Relaxed crystal structures

CsBaVO4 (Pnma), relaxed in r2SCAN:
{"group": "Pnma", "cell": {"a": 8.1, "b": 6.032, "c": 10.539}, "sites": [["Cs", "4c", 0.6468, 0.25, 0.4169], ["Ba", "4c", 1.0006, 0.25, 0.694], ["V", "4c", 0.2207, 0.25, 0.4147], ["O", "4c", 0.0117, 0.25, 0.4263], ["O", "4c", 0.2964, 0.25, 0.5673], ["O", "8d", 0.2825, 0.0139, 0.3362]]}

CsBa2W2ReO12 (C2/c), relaxed in r2SCAN:
{"group": "I2/a", "cell": {"a": 5.725, "b": 39.788, "c": 5.709, "beta": 90.39}, "sites": [["Cs", "4e", 0.75, 0.0447, 0.5], ["Re", "4e", 0.25, 0.0498, 0], ["Ba", "4e", 0.75, 0.1323, 0], ["W", "4e", 0.25, 0.1338, 0.5], ["Ba", "4e", 0.25, 0.2109, 0], ["W", "4e", 0.75, 0.2102, 0.5], ["O", "8f", 0.1768, 0.0241, 0.231], ["O", "8f", 0.4885, 0.074, 0.083], ["O", "8f", 0.4676, 0.108, 0.6288], ["O", "8f", 0.1166, 0.1578, 0.7302], ["O", "8f", 0.6216, 0.1854, 0.7265], ["O", "8f", 0.9754, 0.2354, 0.6268]]}

Ba2WRe2O12 (C2/c), relaxed in r2SCAN:
{"group": "C2/c", "cell": {"a": 8.233, "b": 12.45, "c": 12.731, "beta": 110.05}, "sites": [["Ba", "8f", 0.3209, 0.3745, 0.4105], ["W", "4e", 0, 0.1186, 0.25], ["Re", "8f", 0.1698, 0.3687, 0.0792], ["O", "8f", 0.1122, 0.1996, 0.3704], ["O", "8f", 0.148, 0.035, 0.2161], ["O", "8f", 0.2762, 0.2974, 0.1991], ["O", "8f", 0.0699, 0.2812, 0.9711], ["O", "8f", 0.318, 0.4482, 0.0438], ["O", "8f", 0.0116, 0.4447, 0.1042]]}

RbBa3V2ReO12 (P-3m1), relaxed in r2SCAN:
{"group": "P-3m1", "cell": {"a": 5.847, "c": 21.629}, "sites": [["Rb", "2d", "2/3", "1/3", 0.1359], ["Re", "2d", "1/3", "2/3", 0.0738], ["Ba", "2c", 0, 0, 0.2121], ["Ba", "2d", "2/3", "1/3", 0.3358], ["Ba", "2d", "1/3", "2/3", 0.4629], ["V", "2d", "1/3", "2/3", 0.2652], ["V", "2c", 0, 0, 0.4088], ["O", "2d", "1/3", "2/3", -0.0058], ["O", "6i", 0.1734, 0.8266, 0.102], ["O", "6i", 0.4921, 0.5079, 0.238], ["O", "2d", "1/3", "2/3", 0.3438], ["O", "2c", 0, 0, 0.33], ["O", "6i", 0.8403, 0.1597, 0.4352]]}

TlBa2W2ReO12 (C2/c), relaxed in r2SCAN:
{"group": "I2/a", "cell": {"a": 5.689, "b": 38.486, "c": 5.665, "beta": 90.09}, "sites": [["Tl", "4e", 0.75, 0.0444, 0.5], ["Re", "4e", 0.25, 0.0448, 0], ["Ba", "4e", 0.75, 0.1275, 0], ["W", "4e", 0.25, 0.1281, 0.5], ["Ba", "4e", 0.25, 0.2092, 0], ["W", "4e", 0.75, 0.2088, 0.5], ["O", "8f", 0.1396, 0.0187, 0.2202], ["O", "8f", 0.4765, 0.07, 0.115], ["O", "8f", 0.4717, 0.1018, 0.6308], ["O", "8f", 0.1182, 0.1535, 0.7296], ["O", "8f", 0.6228, 0.1831, 0.7291], ["O", "8f", 0.9776, 0.2348, 0.626]]}

CsBa2Mo2ReO12 (C2/c), relaxed in r2SCAN:
{"group": "I2/a", "cell": {"a": 5.713, "b": 39.946, "c": 5.681, "beta": 90.26}, "sites": [["Cs", "4e", 0.75, 0.0448, 0.5], ["Re", "4e", 0.25, 0.0496, 0], ["Ba", "4e", 0.75, 0.1323, 0], ["Mo", "4e", 0.25, 0.1336, 0.5], ["Ba", "4e", 0.25, 0.2109, 0], ["Mo", "4e", 0.75, 0.2103, 0.5], ["O", "8f", 0.18, 0.024, 0.2335], ["O", "8f", 0.49, 0.0737, 0.0791], ["O", "8f", 0.4691, 0.1082, 0.6252], ["O", "8f", 0.1206, 0.1574, 0.7319], ["O", "8f", 0.6255, 0.1858, 0.7283], ["O", "8f", 0.9768, 0.2351, 0.6231]]}

Cs2Ba3W3Re2O20 (I41/a), relaxed in r2SCAN:
{"group": "I4_1/a", "origin": 2, "cell": {"a": 5.736, "c": 66.827}, "sites": [["Cs", "8e", 0.5, 0.75, 0.0265], ["Re", "8e", 0, 0.25, 0.0295], ["Ba", "8e", 0, 0.75, 0.0785], ["W", "8e", 0.5, 0.25, 0.0793], ["Ba", "4a", 0, 0.25, 0.125], ["W", "4b", 0, 0.25, 0.625], ["O", "16f", 0.2299, 0.1756, 0.0142], ["O", "16f", 0.0826, 0.4878, 0.0439], ["O", "16f", 0.6288, 0.4664, 0.064], ["O", "16f", 0.7295, 0.1154, 0.0936], ["O", "16f", 0.7237, 0.6202, 0.1101]]}

CsBa2W2ReO12 (P2/c), relaxed in r2SCAN:
{"group": "P2/a", "cell": {"a": 5.708, "b": 39.952, "c": 5.711, "beta": 89.78}, "sites": [["Cs", "2f", 0.75, 0.0477, 0.5], ["Re", "2e", 0.25, 0.0455, 0], ["Cs", "2e", 0.75, 0.1387, 0], ["Re", "2f", 0.25, 0.1426, 0.5], ["Ba", "2e", 0.25, 0.2256, 0], ["W", "2f", 0.75, 0.2275, 0.5], ["Ba", "2f", 0.25, 0.3042, 0.5], ["W", "2e", 0.75, 0.3034, 0], ["Ba", "2f", 0.75, 0.3822, 0.5], ["W", "2e", 0.25, 0.3825, 0], ["Ba", "2e", 0.75, 0.4608, 0], ["W", "2f", 0.25, 0.4607, 0.5], ["O", "4g", 0.1951, 0.0206, 0.2417], ["O", "4g", 0.4913, 0.0704, 0.0534], ["O", "4g", 0.4829, 0.117, 0.5689], ["O", "4g", 0.1724, 0.1668, 0.7401], ["O", "4g", 0.6221, 0.2017, 0.718], ["O", "4g", 0.9809, 0.2512, 0.634], ["O", "4g", 0.9767, 0.2787, 0.1288], ["O", "4g", 0.6237, 0.3286, 0.2256], ["O", "4g", 0.1244, 0.3576, 0.2278], ["O", "4g", 0.4776, 0.4073, 0.125], ["O", "4g", 0.4777, 0.4359, 0.6247], ["O", "4g", 0.1247, 0.4856, 0.7278]]}

CsBa2W2ReO12 (P-1), relaxed in r2SCAN:
{"group": "P-1", "cell": {"a": 5.712, "b": 39.887, "c": 5.687, "alpha": 90.28, "beta": 89.54, "gamma": 89.91}, "sites": [["Cs", "2i", 0.7272, 0.0473, 0.5251], ["Re", "2i", 0.2355, 0.043, 0.0467], ["Cs", "2i", 0.7724, 0.1367, 0.0051], ["Re", "2i", 0.2742, 0.1415, 0.4891], ["Ba", "2i", 0.2543, 0.2247, -0.0113], ["W", "2i", 0.7531, 0.2265, 0.4897], ["Ba", "2i", 0.252, 0.3035, 0.4933], ["W", "2i", 0.7525, 0.3027, -0.0067], ["Ba", "2i", 0.7513, 0.3819, 0.4959], ["W", "2i", 0.2513, 0.3821, -0.0041], ["Ba", "2i", 0.7504, 0.4607, -0.0014], ["W", "2i", 0.2504, 0.4605, 0.4986], ["O", "2i", 0.2262, 0.0283, 0.3326], ["O", "2i", 0.2755, 0.0101, 0.8517], ["O", "2i", 0.4637, 0.0711, 0.0191], ["O", "2i", -0.0244, 0.0632, 0.9855], ["O", "2i", 0.5277, 0.1201, 0.5543], ["O", "2i", 0.0615, 0.1121, 0.4292], ["O", "2i", 0.1794, 0.1655, 0.726], ["O", "2i", 0.3273, 0.1654, 0.241], ["O", "2i", 0.6266, 0.2001, 0.7057], ["O", "2i", 0.8805, 0.2012, 0.2665], ["O", "2i", 0.9832, 0.2503, 0.6255], ["O", "2i", 0.5207, 0.2503, 0.3592], ["O", "2i", 0.9794, 0.2781, 0.121], ["O", "2i", 0.5263, 0.278, 0.8641], ["O", "2i", 0.6257, 0.328, 0.2207], ["O", "2i", 0.8784, 0.328, 0.7675], ["O", "2i", 0.1259, 0.3572, 0.2238], ["O", "2i", 0.3773, 0.3572, 0.7664], ["O", "2i", 0.4786, 0.4069, 0.1216], ["O", "2i", 0.0235, 0.4069, 0.8719], ["O", "2i", 0.4784, 0.4357, 0.6222], ["O", "2i", 0.023, 0.4357, 0.3733], ["O", "2i", 0.1248, 0.4856, 0.7282], ["O", "2i", 0.3755, 0.4856, 0.2708]]}
